Relaxed structures from a DFT study of these cases:
- HfCl4 adsorbed on a full inhibitor layer of butanethiol (bound by BuSH → C4H9S* + H*; 4.4 per nm²) on bare NiSi(010), in the setting Pnma, whose b is the shortest axis
- the reaction [C4H9S]* + HfCl4 → Cl* + [C4H9S]HfCl3* at a full inhibitor layer of butanethiol (bound by BuSH → C4H9S* + H*; 4.4 per nm²) on bare NiSi(010), in the setting Pnma, whose b is the shortest axis
- the reaction HfCl4 → HfCl3* + Cl* at a full inhibitor layer of butanethiol (bound by BuSH → C4H9S* + H*; 4.4 per nm²) on bare NiSi(010), in the setting Pnma, whose b is the shortest axis
- HfCl4 adsorbed on a full inhibitor layer of butanethiol (bound by BuSH → C4H9S* + H*; 4.4 per nm²), less one molecule per cell, on bare NiSi(010), in the setting Pnma, whose b is the shortest axis
- the reaction [C4H9S]* + HfCl4 → Cl* + [C4H9S]HfCl3 at a full inhibitor layer of butanethiol (bound by BuSH → C4H9S* + H*; 4.4 per nm²), less one molecule per cell, on bare NiSi(010), in the setting Pnma, whose b is the shortest axis
- the reaction HfCl4 → HfCl3* + Cl* at a full inhibitor layer of butanethiol (bound by BuSH → C4H9S* + H*; 4.4 per nm²), less one molecule per cell, on bare NiSi(010), in the setting Pnma, whose b is the shortest axis

They can include metastable forms and reference structures, such as a clean host or a free molecule. Learned potentials proposed many of the starting structures, and made any amorphous part.

A slab (C20Cl4H50HfNi40S5Si40), relaxed in r2SCAN+rVV10 with the first 32 atoms held:
160
Lattice="10.1792 0 0 0 11.0949 0 0 0 30" pbc="T T F"
Si 4.181 0.468 6
Si 9.271 0.468 6
Si 1.636 2.305 6
Si 6.726 2.305 6
Ni 5.048 3.819 6
Ni 10.138 3.819 6
Ni 2.503 4.502 6
Ni 7.593 4.502 6
Si 4.181 6.016 6
Si 9.271 6.016 6
Si 1.636 7.853 6
Si 6.726 7.853 6
Ni 5.048 9.367 6
Ni 10.138 9.367 6
Ni 2.503 10.049 6
Ni 7.593 10.049 6
Ni 2.586 1.045 7.674
Ni 7.676 1.045 7.674
Ni 0.041 1.728 7.674
Ni 5.131 1.728 7.674
Si 3.453 3.242 7.674
Si 8.543 3.242 7.674
Si 0.908 5.079 7.674
Si 5.998 5.079 7.674
Ni 2.586 6.593 7.674
Ni 7.676 6.593 7.674
Ni 0.041 7.276 7.674
Ni 5.131 7.276 7.674
Si 3.453 8.79 7.674
Si 8.543 8.79 7.674
Si 0.908 10.626 7.674
Si 5.998 10.626 7.674
Si 4.188 0.477 9.328
Si 9.286 0.476 9.33
Si 1.652 2.317 9.337
Si 6.694 2.345 9.297
Si 4.187 5.989 9.312
Si 9.266 5.995 9.315
Si 1.636 7.865 9.312
Si 6.724 7.875 9.308
Ni 5.028 9.372 9.347
Ni 10.121 9.374 9.349
Ni 2.508 10.054 9.338
Ni 5.012 3.813 9.367
Ni 10.137 3.818 9.357
Ni 2.497 4.489 9.393
Ni 7.579 4.501 9.376
Ni 7.575 10.044 9.356
Ni 7.633 1.036 10.878
Si 0.958 10.687 10.945
Ni 2.631 1.071 11.016
Si 0.879 5.137 11.035
Si 5.965 5.111 11.042
Ni 2.604 6.583 10.959
Ni 7.665 6.596 10.968
Ni 0.021 7.281 10.961
Ni 5.159 7.25 10.967
Si 3.437 8.732 11.001
Si 8.511 8.751 11.027
Ni 5.103 1.711 11.052
Ni 0.097 1.759 11.072
Si 8.588 3.221 11.052
Si 3.484 3.258 11.144
Si 5.906 10.632 11.053
Si 9.2 0.403 12.445
Si 6.721 2.387 12.476
Ni 10.11 9.43 12.489
Ni 7.501 10.062 12.497
Ni 10.15 3.886 12.645
Ni 2.446 4.543 12.632
Ni 7.554 4.461 12.566
Si 9.171 6.011 12.636
Si 1.542 7.822 12.551
Si 6.743 7.938 12.624
Ni 4.952 9.297 12.599
Ni 2.409 9.969 12.552
Si 4.107 0.349 12.712
Si 1.665 2.36 12.666
Si 4.097 6.053 12.668
Ni 5.072 3.934 12.753
H 9.289 6.713 13.949
H 1.516 7.18 13.877
H 7.009 7.284 13.932
S 7.668 0.668 14.025
H 4.28 1.011 14.049
H 1.885 1.738 13.992
S 4.183 7.785 14.18
S 1.041 10.272 14.29
S 6.372 4.744 14.447
S 1.126 4.659 14.451
H 1.588 8.196 15.44
H 2.599 2.987 15.461
H 7.81 3.083 15.46
H 9.251 0.06 15.682
H 5.945 7.088 15.685
C 1.196 9.167 15.745
H 7.542 9.336 15.704
C 8.184 0.286 15.763
H 5.711 1.92 15.835
C 1.774 3.612 15.812
C 6.963 3.674 15.813
C 4.907 7.405 15.807
H 0.436 1.936 15.88
H 4.112 5.431 15.961
H 0.18 9.013 16.123
H 8.064 1.2 16.342
H 4.885 8.364 16.331
C 7.39 10.224 16.33
H 6.318 10.452 16.283
C 5.872 2.819 16.444
H 4.922 3.363 16.415
H 3.111 9.851 16.433
C 0.704 2.793 16.509
H 2.182 4.35 16.506
H 7.355 4.389 16.546
C 4.087 6.36 16.539
H 9.977 3.399 16.625
H 3.037 6.672 16.579
C 2.075 9.827 16.794
H 1.774 10.873 16.917
Cl 9.674 6.238 17.63
H 2.099 1.742 17.765
H 8.862 9.668 17.803
C 7.799 9.937 17.774
H 5.171 0.528 17.864
C 1.183 2.331 17.883
C 6.186 2.443 17.891
H 5.662 5.781 17.881
C 4.622 6.122 17.946
H 7.094 7.887 17.86
H 7.203 2.041 17.961
H 2.262 8.067 18.031
H 10.07 0.604 18.105
C 1.986 9.122 18.144
H 3.794 4.138 18.248
C 6.974 8.828 18.403
H 5.91 9.076 18.384
H 7.701 10.85 18.37
C 5.199 1.439 18.467
H 4.187 1.847 18.482
H 1.464 3.211 18.47
H 6.189 3.354 18.5
H 4.65 7.073 18.491
H 0.94 9.128 18.47
C 0.143 1.521 18.642
C 3.796 5.117 18.732
H 9.398 2.093 18.768
H 2.754 5.444 18.802
H 3.907 9.745 18.93
C 2.852 9.773 19.212
H 7.245 8.67 19.45
H 2.581 10.822 19.351
H 5.457 1.156 19.491
H 0.494 1.239 19.637
H 4.173 4.988 19.748
Hf 9.357 6.206 19.913
H 2.75 9.268 20.175
Cl 7.214 5.541 20.434
Cl 0.605 4.658 20.836
Cl 9.813 8.25 20.881

A slab (C20H50Ni40S5Si40), relaxed in r2SCAN+rVV10 with the first 32 atoms held:
155
Lattice="10.1792 0 0 0 11.0949 0 0 0 27.5" pbc="T T F"
Si 4.181 0.468 6
Si 9.271 0.468 6
Si 1.636 2.305 6
Si 6.726 2.305 6
Ni 5.048 3.819 6
Ni 10.138 3.819 6
Ni 2.503 4.502 6
Ni 7.593 4.502 6
Si 4.181 6.016 6
Si 9.271 6.016 6
Si 1.636 7.853 6
Si 6.726 7.853 6
Ni 5.048 9.367 6
Ni 10.138 9.367 6
Ni 2.503 10.049 6
Ni 7.593 10.049 6
Ni 2.586 1.045 7.674
Ni 7.676 1.045 7.674
Ni 0.041 1.728 7.674
Ni 5.131 1.728 7.674
Si 3.453 3.242 7.674
Si 8.543 3.242 7.674
Si 0.908 5.079 7.674
Si 5.998 5.079 7.674
Ni 2.586 6.593 7.674
Ni 7.676 6.593 7.674
Ni 0.041 7.276 7.674
Ni 5.131 7.276 7.674
Si 3.453 8.79 7.674
Si 8.543 8.79 7.674
Si 0.908 10.626 7.674
Si 5.998 10.626 7.674
Si 4.19 0.474 9.325
Si 9.289 0.472 9.327
Si 1.65 2.322 9.332
Si 6.693 2.349 9.294
Si 4.183 5.994 9.316
Si 9.267 6.001 9.321
Si 1.636 7.858 9.318
Si 6.724 7.873 9.312
Ni 5.027 9.371 9.349
Ni 10.123 9.371 9.347
Ni 2.508 10.049 9.339
Ni 5.01 3.815 9.367
Ni 10.136 3.822 9.36
Ni 2.496 4.493 9.389
Ni 7.579 4.506 9.373
Ni 7.576 10.041 9.36
Ni 7.635 1.039 10.87
Si 0.958 10.682 10.946
Ni 2.631 1.071 10.999
Si 8.579 3.223 11.046
Si 0.886 5.133 11.041
Si 5.964 5.11 11.042
Ni 2.602 6.581 10.979
Ni 7.664 6.596 10.972
Ni 0.027 7.281 10.978
Ni 5.155 7.251 10.972
Si 3.431 8.732 11.01
Si 8.524 8.751 11.033
Si 5.904 10.637 11.05
Ni 5.103 1.715 11.051
Ni 0.093 1.76 11.066
Si 3.482 3.265 11.143
Si 9.202 0.404 12.441
Si 6.724 2.382 12.482
Ni 10.117 9.436 12.508
Ni 7.5 10.066 12.487
Si 1.672 2.356 12.647
Ni 10.14 3.884 12.64
Ni 7.553 4.458 12.57
Si 9.169 6.008 12.643
Si 1.543 7.819 12.583
Si 6.746 7.941 12.626
Ni 4.954 9.302 12.597
Ni 2.404 9.974 12.557
Si 4.104 0.351 12.704
Ni 2.441 4.526 12.661
Si 4.097 6.035 12.67
Ni 5.074 3.928 12.752
H 1.507 7.191 13.921
H 7.017 7.3 13.94
S 7.649 0.683 14.004
H 4.278 1.01 14.041
H 1.943 1.725 13.955
H 9.279 6.715 13.953
S 4.209 7.764 14.169
S 1.045 10.298 14.313
S 6.368 4.756 14.444
S 1.081 4.609 14.471
H 8.456 9.329 15.36
H 0.966 2.404 15.507
H 7.758 3.072 15.508
H 2.085 8.441 15.462
H 5.895 7.064 15.747
C 1.35 9.194 15.747
C 8.133 0.316 15.76
H 9.188 0.586 15.848
H 5.608 1.97 15.765
C 1.326 3.384 15.825
C 6.908 3.681 15.826
C 4.854 7.384 15.831
H 3.977 5.432 15.935
H 6.83 9.709 15.885
H 2.398 3.294 16.027
H 0.414 8.683 15.985
C 7.885 9.947 16.064
H 7.532 0.97 16.387
C 5.78 2.844 16.407
H 4.847 3.415 16.365
H 4.815 8.346 16.355
C 4.005 6.344 16.54
H 7.281 4.39 16.574
H 2.969 6.692 16.614
H 2.805 10.478 16.676
H 9.699 4.06 16.758
C 1.84 10.021 16.926
C 0.558 3.861 17.047
H 8.744 7.522 17.099
H 1.152 10.856 17.106
H 0.966 4.816 17.394
C 8.271 9.602 17.501
H 5.191 0.423 17.707
H 7.104 7.783 17.684
H 9.302 9.926 17.682
H 0.136 1.902 17.825
H 5.556 5.598 17.826
C 8.139 8.113 17.793
C 6.033 2.414 17.851
C 4.557 6.036 17.929
H 7.064 2.06 17.972
H 2.722 8.41 18.053
H 4.026 1.658 18.17
C 0.58 2.84 18.18
H 3.479 4.172 18.183
C 1.963 9.186 18.198
H 7.646 10.177 18.194
C 5.062 1.333 18.302
H 1.617 2.603 18.444
H 1.019 8.656 18.371
H 5.949 3.291 18.502
H 4.695 6.974 18.483
C 3.654 5.105 18.725
H 8.46 7.874 18.809
H 2.68 5.568 18.902
H 8.967 3.549 19.171
H 3.271 10.531 19.284
H 5.201 1.073 19.353
C 10.011 3.329 19.413
C 2.312 10.028 19.418
H 1.556 10.801 19.585
H 4.086 4.853 19.696
H 0.279 4.247 19.801
H 10.02 2.587 20.213
H 2.375 9.42 20.322

A slab (C20H50Ni40S5Si40), relaxed in r2SCAN+rVV10 with the first 32 atoms held:
155
Lattice="10.1792 0 0 0 11.0949 0 0 0 27.5" pbc="T T F"
Si 4.181 0.468 6
Si 9.271 0.468 6
Si 1.636 2.305 6
Si 6.726 2.305 6
Ni 5.048 3.819 6
Ni 10.138 3.819 6
Ni 2.503 4.502 6
Ni 7.593 4.502 6
Si 4.181 6.016 6
Si 9.271 6.016 6
Si 1.636 7.853 6
Si 6.726 7.853 6
Ni 5.048 9.367 6
Ni 10.138 9.367 6
Ni 2.503 10.049 6
Ni 7.593 10.049 6
Ni 2.586 1.045 7.674
Ni 7.676 1.045 7.674
Ni 0.041 1.728 7.674
Ni 5.131 1.728 7.674
Si 3.453 3.242 7.674
Si 8.543 3.242 7.674
Si 0.908 5.079 7.674
Si 5.998 5.079 7.674
Ni 2.586 6.593 7.674
Ni 7.676 6.593 7.674
Ni 0.041 7.276 7.674
Ni 5.131 7.276 7.674
Si 3.453 8.79 7.674
Si 8.543 8.79 7.674
Si 0.908 10.626 7.674
Si 5.998 10.626 7.674
Si 4.188 0.477 9.327
Si 9.287 0.473 9.328
Si 1.653 2.317 9.336
Si 6.694 2.347 9.295
Si 4.187 5.99 9.314
Si 9.267 5.996 9.316
Si 1.636 7.864 9.312
Si 6.723 7.874 9.309
Ni 5.027 9.372 9.347
Ni 10.121 9.372 9.349
Ni 2.508 10.053 9.338
Ni 5.012 3.814 9.367
Ni 10.137 3.819 9.356
Ni 2.497 4.49 9.393
Ni 7.58 4.502 9.377
Ni 7.574 10.042 9.356
Ni 7.632 1.036 10.872
Si 0.959 10.685 10.947
Ni 2.63 1.07 11.017
Si 0.88 5.135 11.038
Si 5.965 5.112 11.042
Ni 2.605 6.583 10.961
Ni 7.665 6.596 10.969
Ni 0.022 7.282 10.963
Ni 5.158 7.251 10.969
Si 3.435 8.733 11.004
Si 8.512 8.75 11.028
Ni 5.103 1.712 11.051
Ni 0.097 1.761 11.066
Si 8.589 3.222 11.053
Si 3.483 3.256 11.143
Si 5.904 10.632 11.052
Si 9.199 0.405 12.436
Si 6.722 2.386 12.476
Ni 10.109 9.433 12.493
Ni 7.5 10.063 12.493
Ni 10.152 3.888 12.649
Ni 2.449 4.538 12.636
Ni 7.555 4.461 12.567
Si 9.172 6.011 12.637
Si 1.542 7.824 12.553
Si 6.742 7.939 12.624
Ni 4.95 9.299 12.601
Ni 2.408 9.97 12.559
Si 4.106 0.351 12.712
Si 1.66 2.355 12.666
Si 4.097 6.05 12.67
Ni 5.072 3.931 12.75
H 9.286 6.716 13.949
H 1.517 7.178 13.877
H 7.009 7.289 13.933
S 7.665 0.675 14.012
H 4.279 1.017 14.047
H 1.85 1.726 13.994
S 4.188 7.781 14.186
S 1.04 10.257 14.305
S 6.368 4.749 14.444
S 1.142 4.662 14.459
H 2.543 2.915 15.448
H 1.691 8.208 15.44
H 7.815 3.114 15.486
H 7.65 9.333 15.646
H 9.264 0.138 15.675
H 5.955 7.136 15.711
C 1.189 9.127 15.743
C 8.186 0.309 15.75
H 5.727 1.907 15.808
C 1.79 3.613 15.818
C 6.947 3.684 15.821
C 4.907 7.422 15.824
H 0.298 2.083 15.964
H 4.203 5.418 16.009
H 0.171 8.872 16.051
H 8.011 1.209 16.337
H 4.852 8.386 16.34
C 7.46 10.194 16.299
H 6.377 10.363 16.277
C 5.862 2.804 16.426
H 4.901 3.327 16.387
H 2.29 4.332 16.47
H 3.048 6.621 16.548
H 2.972 10.031 16.519
C 0.688 2.901 16.581
H 7.305 4.404 16.565
C 4.112 6.36 16.558
H 10.035 3.595 16.749
C 1.945 9.836 16.854
H 1.494 10.819 17.031
H 7.51 7.765 17.666
H 9.015 9.787 17.725
C 7.924 9.891 17.723
H 5.172 0.487 17.821
H 2.028 1.695 17.752
C 1.186 2.373 17.924
C 6.157 2.417 17.875
H 7.174 2.02 17.961
H 5.65 5.887 17.987
C 4.596 6.186 17.995
H 2.339 8.038 17.978
H 9.909 0.787 18.177
C 1.957 9.047 18.161
H 3.814 4.186 18.306
C 7.291 8.633 18.294
H 6.205 8.735 18.349
C 5.165 1.4 18.422
H 4.146 1.793 18.395
H 7.699 10.747 18.369
H 1.58 3.208 18.511
H 6.142 3.323 18.492
H 4.559 7.153 18.509
H 0.927 8.919 18.513
C 0.103 1.659 18.718
C 3.773 5.171 18.775
H 2.723 5.472 18.816
H 9.433 2.323 18.9
H 3.839 9.794 18.933
C 2.792 9.725 19.238
H 7.656 8.423 19.301
H 2.441 10.744 19.424
H 5.388 1.124 19.455
H 0.469 1.316 19.688
H 4.132 5.067 19.801
H 2.754 9.179 20.183

A slab (C20Cl4H50HfNi40S5Si40), relaxed in r2SCAN+rVV10 with the first 32 atoms held:
160
Lattice="10.1792 0 0 0 11.0949 0 0 0 30" pbc="T T F"
Si 4.181 0.468 6
Si 9.271 0.468 6
Si 1.636 2.305 6
Si 6.726 2.305 6
Ni 5.048 3.819 6
Ni 10.138 3.819 6
Ni 2.503 4.502 6
Ni 7.593 4.502 6
Si 4.181 6.016 6
Si 9.271 6.016 6
Si 1.636 7.853 6
Si 6.726 7.853 6
Ni 5.048 9.367 6
Ni 10.138 9.367 6
Ni 2.503 10.049 6
Ni 7.593 10.049 6
Ni 2.586 1.045 7.674
Ni 7.676 1.045 7.674
Ni 0.041 1.728 7.674
Ni 5.131 1.728 7.674
Si 3.453 3.242 7.674
Si 8.543 3.242 7.674
Si 0.908 5.079 7.674
Si 5.998 5.079 7.674
Ni 2.586 6.593 7.674
Ni 7.676 6.593 7.674
Ni 0.041 7.276 7.674
Ni 5.131 7.276 7.674
Si 3.453 8.79 7.674
Si 8.543 8.79 7.674
Si 0.908 10.626 7.674
Si 5.998 10.626 7.674
Si 4.193 0.469 9.326
Si 9.283 0.452 9.316
Si 1.653 2.333 9.305
Si 6.703 2.323 9.313
Si 4.206 5.995 9.314
Si 9.25 6.012 9.328
Si 1.622 7.879 9.316
Si 6.725 7.876 9.313
Ni 5.023 9.37 9.348
Ni 2.496 10.056 9.342
Ni 5.026 3.81 9.367
Ni 10.13 3.829 9.35
Ni 2.513 4.495 9.388
Ni 7.569 4.502 9.38
Ni 10.112 9.369 9.36
Ni 7.578 10.042 9.372
Ni 7.659 1.04 10.929
Ni 2.62 6.601 10.93
Ni 2.605 1.037 10.958
Ni 0.077 1.748 10.966
Si 8.542 3.19 11.025
Si 0.894 5.155 10.982
Ni 7.657 6.613 10.986
Ni 5.153 7.274 10.967
Ni 10.169 7.266 11.023
Si 5.939 10.603 11.038
Si 0.942 10.65 11.013
Ni 5.132 1.688 11.077
Si 3.542 3.254 11.118
Si 5.984 5.111 11.056
Si 3.423 8.791 11.066
Si 8.526 8.793 11.086
Si 9.23 0.451 12.511
Si 1.684 2.409 12.484
Si 1.564 7.891 12.49
Si 6.703 2.238 12.643
Ni 10.132 3.901 12.579
Ni 7.565 4.388 12.593
Ni 2.462 4.538 12.58
Si 4.132 6.017 12.639
Si 6.734 7.958 12.636
Ni 10.09 9.461 12.591
Ni 7.502 10.119 12.582
Si 4.057 0.397 12.651
Ni 5.104 3.913 12.747
Si 9.133 6.013 12.712
Ni 4.944 9.338 12.666
Ni 2.392 10.038 12.738
H 1.735 7.242 13.784
H 4.027 1.281 13.917
H 7.027 7.305 13.936
H 1.877 2.027 13.955
H 9.096 6.793 13.979
S 6.587 0.385 14.111
S 1.057 5.01 14.226
S 4.281 7.649 14.181
Cl 9.481 1.562 14.326
S 6.441 4.741 14.457
S 0.99 9.9 14.563
Hf 2.626 0.659 15.244
H 0.788 7.648 15.343
H 6.54 2.615 15.536
H 8.1 3.447 15.626
H 0.257 3.289 15.729
C 7.022 3.563 15.741
H 5.859 6.787 15.797
C 1.17 8.55 15.817
C 7.043 0.302 15.881
C 0.823 4.208 15.851
C 4.847 7.188 15.854
H 6.471 9.332 15.942
H 8.201 9.581 15.85
Cl 3.889 2.612 15.956
H 2.237 8.432 15.987
H 7.917 0.922 16.069
H 1.813 3.94 16.22
H 4.009 5.232 16.172
C 7.281 9.963 16.307
H 6.182 0.714 16.404
H 9.356 5.51 16.388
H 2.859 6.531 16.375
H 4.868 8.148 16.363
Cl 4.016 10.338 16.492
C 3.897 6.245 16.569
C 0.124 5.154 16.814
H 0.745 6.042 16.968
Cl 1.171 1.13 17.096
C 6.653 4.03 17.14
H 5.625 4.387 17.134
C 0.412 8.889 17.102
H 0.005 9.9 17.05
H 9.737 8.213 17.192
H 7.283 4.878 17.432
C 7.353 9.9 17.835
H 5.99 2.158 17.932
H 7.828 7.776 17.867
H 9.312 3.682 18.029
H 7.719 2.397 18.094
C 4.154 6.283 18.076
C 6.751 2.906 18.172
C 10.061 4.467 18.157
H 6.149 8.153 18.228
H 2.151 9.434 18.234
H 8.303 10.328 18.17
H 5.212 6.089 18.275
H 6.567 10.538 18.253
H 3.96 7.298 18.439
H 1.664 7.763 18.445
C 7.175 8.489 18.376
C 1.28 8.785 18.353
H 0.795 3.949 18.464
H 3.443 4.27 18.468
H 2.237 5.528 18.718
C 3.294 5.288 18.837
H 8.691 5.941 18.985
C 9.63 5.443 19.242
H 0.201 6.223 19.389
H 7.389 8.437 19.445
C 6.534 3.4 19.595
C 0.521 9.176 19.612
H 0.206 10.22 19.558
H 5.545 3.847 19.702
H 9.807 8.561 19.746
H 7.272 4.155 19.871
H 3.516 5.302 19.906
H 9.488 4.938 20.199
H 6.608 2.581 20.313
H 1.143 9.061 20.502

A slab (C20H50Ni40S5Si40), relaxed in r2SCAN+rVV10 with the first 32 atoms held:
155
Lattice="10.1792 0 0 0 11.0949 0 0 0 27.5" pbc="T T F"
Si 4.181 0.468 6
Si 9.271 0.468 6
Si 1.636 2.305 6
Si 6.726 2.305 6
Ni 5.048 3.819 6
Ni 10.138 3.819 6
Ni 2.503 4.502 6
Ni 7.593 4.502 6
Si 4.181 6.016 6
Si 9.271 6.016 6
Si 1.636 7.853 6
Si 6.726 7.853 6
Ni 5.048 9.367 6
Ni 10.138 9.367 6
Ni 2.503 10.049 6
Ni 7.593 10.049 6
Ni 2.586 1.045 7.674
Ni 7.676 1.045 7.674
Ni 0.041 1.728 7.674
Ni 5.131 1.728 7.674
Si 3.453 3.242 7.674
Si 8.543 3.242 7.674
Si 0.908 5.079 7.674
Si 5.998 5.079 7.674
Ni 2.586 6.593 7.674
Ni 7.676 6.593 7.674
Ni 0.041 7.276 7.674
Ni 5.131 7.276 7.674
Si 3.453 8.79 7.674
Si 8.543 8.79 7.674
Si 0.908 10.626 7.674
Si 5.998 10.626 7.674
Si 4.188 0.475 9.322
Si 9.29 0.473 9.327
Si 1.647 2.326 9.331
Si 6.695 2.351 9.292
Si 4.18 5.994 9.315
Si 9.271 6.003 9.323
Si 1.635 7.854 9.321
Si 6.725 7.873 9.309
Ni 5.027 9.369 9.343
Ni 10.124 9.369 9.345
Ni 2.508 10.049 9.342
Ni 5.01 3.816 9.365
Ni 10.134 3.823 9.361
Ni 2.494 4.497 9.391
Ni 7.581 4.504 9.377
Ni 7.578 10.041 9.361
Ni 7.638 1.04 10.866
Si 0.954 10.689 10.935
Ni 2.63 1.08 10.993
Ni 5.102 1.718 11.045
Si 0.882 5.133 11.045
Si 5.964 5.11 11.04
Ni 2.602 6.586 10.988
Ni 7.668 6.593 10.968
Ni 5.156 7.25 10.966
Ni 0.032 7.279 10.988
Si 3.434 8.728 11.004
Si 8.527 8.745 11.029
Si 5.901 10.641 11.036
Ni 0.094 1.759 11.074
Si 8.581 3.222 11.056
Si 3.488 3.276 11.144
Si 9.204 0.399 12.447
Si 6.714 2.371 12.48
Ni 10.119 9.436 12.501
Ni 2.408 9.992 12.53
Ni 7.495 10.065 12.472
Si 1.678 2.373 12.643
Ni 7.543 4.454 12.573
Si 9.165 6.001 12.648
Si 1.552 7.831 12.594
Si 6.741 7.937 12.611
Ni 4.954 9.305 12.586
Si 4.109 0.359 12.698
Ni 10.143 3.884 12.651
Ni 2.442 4.547 12.654
Si 4.108 6.042 12.676
Ni 5.074 3.943 12.76
H 1.964 1.74 13.945
H 1.537 7.24 13.95
H 7.019 7.283 13.916
S 7.585 0.672 13.968
H 4.289 1.014 14.039
H 9.282 6.709 13.957
S 4.24 7.781 14.172
S 1.053 10.344 14.277
S 1.1 4.615 14.482
S 6.373 4.711 14.483
H 7.996 3.207 15.448
H 7.221 9.333 15.379
H 8.938 9.595 15.537
H 1.086 2.452 15.594
H 6.336 2.587 15.618
H 2.473 8.908 15.574
C 6.966 3.472 15.702
H 5.983 7.115 15.705
C 1.473 9.312 15.737
C 7.76 0.274 15.782
H 2.637 3.274 15.789
C 1.553 3.415 15.805
C 4.982 7.531 15.82
H 0.779 8.471 15.801
C 7.971 9.879 15.961
H 6.822 0.602 16.235
H 8.583 0.874 16.177
H 5.062 8.554 16.207
H 4.122 5.645 16.364
C 4.126 6.676 16.737
H 3.086 7.018 16.711
H 2.063 11.065 16.828
H 7.759 7.344 16.977
C 1.421 10.188 16.978
C 6.877 4.052 17.102
H 0.008 4.167 17.098
H 0.404 10.576 17.112
C 1.081 3.944 17.15
H 7.478 4.968 17.153
H 5.841 4.348 17.298
H 1.58 4.892 17.377
H 9.382 7.89 17.364
C 7.889 9.461 17.429
C 8.328 8.015 17.624
H 6.861 9.595 17.786
H 0.827 1.995 18.019
H 8.375 2.796 18.013
H 8.512 10.123 18.043
H 6.745 2.162 18.13
H 2.895 9.118 18.115
C 7.332 3.085 18.191
H 5.688 6.384 18.194
C 4.65 6.728 18.17
C 1.857 9.447 18.238
H 2.413 2.686 18.281
C 1.343 2.931 18.262
H 1.26 8.536 18.353
H 4.671 7.771 18.507
H 8.192 7.688 18.657
H 3.764 4.855 18.812
C 3.804 5.902 19.127
H 2.777 6.274 19.155
H 2.334 0.123 19.397
C 1.733 10.31 19.487
C 0.9 3.42 19.634
C 7.188 3.693 19.58
H 10.013 3.655 19.637
H 0.696 10.618 19.647
H 7.757 4.623 19.658
H 6.142 3.93 19.792
H 1.438 4.326 19.921
H 4.2 5.931 20.144
H 1.078 2.667 20.404
H 7.544 3.016 20.359
H 2.063 9.775 20.379
